Relaxed structures: Pnma YF3(010) on F-43m BN(110)

1 cell of YF3(010) on 3 of BN(110), with [001] along [1-1-2]; the film is strained by +1.9% and −1.8% in the plane and +0.4% along its normal. The learned potential PET-MAD placed the film on the substrate, for up to three pairs of terminations. DFT then relaxed up to 6 Å on each side of the interface, with the rest of the substrate held and the rest of the film rigid, and the same atoms of each slab alone.

The strained slab of Pnma YF3(010) alone (36 F and 12 Y atoms), relaxed in r2SCAN+rVV10:
48
Lattice="2.5531 3.6106 0 -5.1061 3.6106 0 0 0 33.6" pbc="T T F"
F 0.222 3.225 6.949
F -2.869 4.269 6.948
F -0.279 1.058 8.149
F -0.994 5.464 8.149
Y -1.592 2.983 8.209
Y -3.247 6.058 8.209
F 0.21 3.288 9.533
F -2.933 4.259 9.533
F -1.918 2.116 10.347
F -2.539 6.655 10.348
F 0.473 1.619 11.661
Y -3.25 3.432 11.654
Y 0.883 3.861 11.654
F -1.272 4.567 11.66
F -1.895 2.126 12.936
F -2.537 6.63 12.939
F 0.235 3.322 13.799
F -2.96 4.217 13.801
F -0.215 1.116 15.084
Y -1.607 2.898 15.084
F -1.03 5.379 15.086
Y -3.18 6.094 15.085
F 0.234 3.323 16.37
F -2.959 4.219 16.37
F -1.897 2.127 17.231
F -2.537 6.628 17.232
F 0.464 1.615 18.516
Y -3.248 3.448 18.516
Y 0.878 3.861 18.516
F -1.271 4.573 18.515
F -1.895 2.126 19.799
F -2.537 6.63 19.802
F 0.235 3.322 20.662
F -2.96 4.217 20.664
F -0.216 1.115 21.944
F -1.029 5.38 21.943
Y -1.608 2.904 21.955
Y -3.181 6.097 21.956
F 0.239 3.302 23.254
F -2.937 4.224 23.256
F -1.92 2.086 24.081
F -2.511 6.663 24.083
Y -3.263 3.37 25.409
Y 0.937 3.894 25.406
F 0.527 1.674 25.468
F -1.308 4.493 25.468
F -1.988 2.082 26.678
F -2.531 6.73 26.677
